Relaxed structures from a DFT study of SiCl2I2 adsorbed on Si-terminated Mo3Si(110)

They can include metastable forms and reference structures, such as a clean host or a free molecule. Learned potentials proposed many of the starting structures, and made any amorphous part.

A slab (Cl2I2Mo48Si25), relaxed in rev-vdW-DF2 with the first 32 atoms held:
77
Lattice="11.9807 0 0 -3.9936 11.2955 0 0 0 25" pbc="T T F"
Si 5.99 0 6
Si 9.984 1.412 6
Si 1.997 2.824 6
Si 5.99 4.236 6
Si -1.997 5.648 6
Si 1.997 7.06 6
Si 5.99 8.472 6
Si -1.997 9.884 6
Mo 0.499 0.706 6.865
Mo 3.494 0.706 6.865
Mo -0.499 3.53 6.865
Mo 8.486 3.53 6.865
Mo 4.493 6.354 6.865
Mo 7.488 6.354 6.865
Mo 0.499 9.178 6.865
Mo 3.494 9.178 6.865
Mo 7.987 0.706 7.729
Mo 5.99 2.118 7.729
Mo 3.994 3.53 7.729
Mo 1.997 4.942 7.729
Mo 0 6.354 7.729
Mo -1.997 7.766 7.729
Mo 7.987 9.178 7.729
Mo 5.99 10.589 7.729
Mo 1.498 2.118 8.594
Mo 10.483 2.118 8.594
Mo 6.489 4.942 8.594
Mo 9.485 4.942 8.594
Mo 2.496 7.766 8.594
Mo 5.491 7.766 8.594
Mo -1.498 10.589 8.594
Mo 1.498 10.589 8.594
Si 3.986 1.399 9.436
Si 8.001 2.832 9.435
Si -0.01 4.223 9.436
Si 4.002 5.659 9.433
Si 7.977 7.063 9.448
Si 0.002 8.486 9.434
Si 4 9.876 9.447
Si 0.001 0.001 9.453
Mo 9.451 0.605 10.312
Mo 6.568 0.78 10.308
Mo 5.428 3.448 10.313
Mo 2.555 3.612 10.316
Mo 1.44 6.267 10.313
Mo -1.456 6.453 10.311
Mo -2.578 9.108 10.314
Mo 6.545 9.258 10.348
Mo 9.991 3.529 11.149
Mo 1.993 9.175 11.139
Mo 0 10.596 11.149
Mo 2.001 0.713 11.165
Mo 0.005 2.124 11.166
Mo 7.988 4.942 11.15
Mo 5.987 6.346 11.158
Mo 3.981 7.757 11.152
Mo 4.454 2.071 12.114
Mo 7.541 2.204 12.07
Mo 0.47 4.884 12.111
Mo 3.539 5.006 12.102
Mo -0.437 7.844 12.081
Mo 8.415 7.601 12.177
Mo 4.35 10.456 12.174
Mo 7.588 10.729 12.204
Si 5.999 0.088 12.669
Si 9.896 1.34 12.663
Si 2.044 2.887 12.694
Si 5.952 4.177 12.689
Si -1.912 5.685 12.665
Si 1.952 7.005 12.689
Si 5.985 8.504 12.713
Si -2.023 9.787 12.659
Cl 8.261 7.348 14.709
I 3.95 10.153 14.976
Si 6.413 8.674 15.079
I 7.783 10.899 15.138
Cl 6.082 7.977 17.024

A slab (Cl2I2Mo48Si25), relaxed in rev-vdW-DF2 with the first 32 atoms held:
77
Lattice="11.9807 0 0 -3.9936 11.2955 0 0 0 25" pbc="T T F"
Si 5.99 0 6
Si 9.984 1.412 6
Si 1.997 2.824 6
Si 5.99 4.236 6
Si -1.997 5.648 6
Si 1.997 7.06 6
Si 5.99 8.472 6
Si -1.997 9.884 6
Mo 0.499 0.706 6.865
Mo 3.494 0.706 6.865
Mo -0.499 3.53 6.865
Mo 8.486 3.53 6.865
Mo 4.493 6.354 6.865
Mo 7.488 6.354 6.865
Mo 0.499 9.178 6.865
Mo 3.494 9.178 6.865
Mo 7.987 0.706 7.729
Mo 5.99 2.118 7.729
Mo 3.994 3.53 7.729
Mo 1.997 4.942 7.729
Mo 0 6.354 7.729
Mo -1.997 7.766 7.729
Mo 7.987 9.178 7.729
Mo 5.99 10.589 7.729
Mo 1.498 2.118 8.594
Mo 10.483 2.118 8.594
Mo 6.489 4.942 8.594
Mo 9.485 4.942 8.594
Mo 2.496 7.766 8.594
Mo 5.491 7.766 8.594
Mo -1.498 10.589 8.594
Mo 1.498 10.589 8.594
Si 0.01 0.014 9.437
Si 3.98 1.406 9.432
Si 7.996 2.838 9.437
Si 3.986 5.657 9.446
Si 7.985 7.045 9.432
Si 0.01 8.468 9.446
Si 3.984 9.871 9.435
Si 0.001 4.237 9.455
Mo 9.427 0.625 10.316
Mo 6.555 0.787 10.312
Mo 5.413 3.456 10.306
Mo 2.529 3.631 10.313
Mo -1.414 6.419 10.313
Mo -2.54 9.08 10.306
Mo 6.544 9.267 10.312
Mo 1.441 6.274 10.36
Mo 1.991 0.708 11.146
Mo 7.99 4.937 11.146
Mo 5.993 6.357 11.138
Mo 0.002 10.593 11.138
Mo -0.004 2.117 11.171
Mo 9.984 3.526 11.171
Mo 3.999 7.771 11.161
Mo 1.999 9.185 11.161
Mo 4.439 2.029 12.065
Mo 7.529 2.165 12.113
Mo 8.419 7.686 12.065
Mo 4.449 10.528 12.103
Mo 7.517 10.644 12.113
Mo 0.414 4.823 12.234
Mo 3.634 5.072 12.166
Mo -0.424 7.942 12.166
Si 6.027 0.061 12.689
Si 9.938 1.348 12.694
Si 2.084 2.886 12.661
Si 5.987 4.148 12.659
Si -1.969 5.751 12.661
Si 1.98 7.038 12.743
Si 6.034 8.528 12.689
Si -2.08 9.852 12.66
Cl 0.4 4.806 14.877
I 4.067 5.278 14.973
I -0.378 8.42 14.973
Si 1.663 6.591 15.165
Cl 1.769 6.744 17.267

A slab (Cl2I2Mo48Si25), relaxed in rev-vdW-DF2 with the first 32 atoms held:
77
Lattice="11.9807 0 0 -3.9936 11.2955 0 0 0 25" pbc="T T F"
Si 5.99 0 6
Si 9.984 1.412 6
Si 1.997 2.824 6
Si 5.99 4.236 6
Si -1.997 5.648 6
Si 1.997 7.06 6
Si 5.99 8.472 6
Si -1.997 9.884 6
Mo 0.499 0.706 6.865
Mo 3.494 0.706 6.865
Mo -0.499 3.53 6.865
Mo 8.486 3.53 6.865
Mo 4.493 6.354 6.865
Mo 7.488 6.354 6.865
Mo 0.499 9.178 6.865
Mo 3.494 9.178 6.865
Mo 7.987 0.706 7.729
Mo 5.99 2.118 7.729
Mo 3.994 3.53 7.729
Mo 1.997 4.942 7.729
Mo 0 6.354 7.729
Mo -1.997 7.766 7.729
Mo 7.987 9.178 7.729
Mo 5.99 10.589 7.729
Mo 1.498 2.118 8.594
Mo 10.483 2.118 8.594
Mo 6.489 4.942 8.594
Mo 9.485 4.942 8.594
Mo 2.496 7.766 8.594
Mo 5.491 7.766 8.594
Mo -1.498 10.589 8.594
Mo 1.498 10.589 8.594
Si 0.012 0.011 9.435
Si 3.985 1.4 9.44
Si 7.996 2.837 9.438
Si -0.001 4.238 9.447
Si 4 5.663 9.434
Si 7.99 7.059 9.447
Si 0.003 8.476 9.45
Si 3.985 9.871 9.44
Mo 9.421 0.626 10.314
Mo 6.552 0.795 10.321
Mo 5.437 3.443 10.314
Mo 2.546 3.622 10.309
Mo 1.439 6.273 10.313
Mo -1.453 6.417 10.349
Mo -2.553 9.095 10.313
Mo 6.56 9.256 10.309
Mo 0 2.122 11.136
Mo 5.994 6.355 11.136
Mo 2 0.703 11.157
Mo 9.98 3.528 11.156
Mo 7.987 4.938 11.156
Mo 3.989 7.768 11.157
Mo 2.006 9.187 11.161
Mo 0.006 10.601 11.161
Mo 4.464 2.067 12.117
Mo 7.538 2.189 12.117
Mo 3.551 5.023 12.074
Mo -0.437 7.854 12.065
Mo 4.454 10.545 12.117
Mo 7.545 10.67 12.074
Mo 0.415 4.779 12.164
Mo 8.361 7.632 12.164
Si 6.04 0.071 12.696
Si 9.958 1.352 12.681
Si 2.073 2.861 12.666
Si 5.943 4.191 12.681
Si 1.931 6.978 12.683
Si 6 8.556 12.666
Si -2.052 9.795 12.683
Si -1.964 5.695 12.806
I 0.263 4.089 14.944
I 7.76 7.26 14.945
Si 9.696 5.241 15.184
Cl 8.497 3.547 15.507
Cl -1.768 5.973 17.08
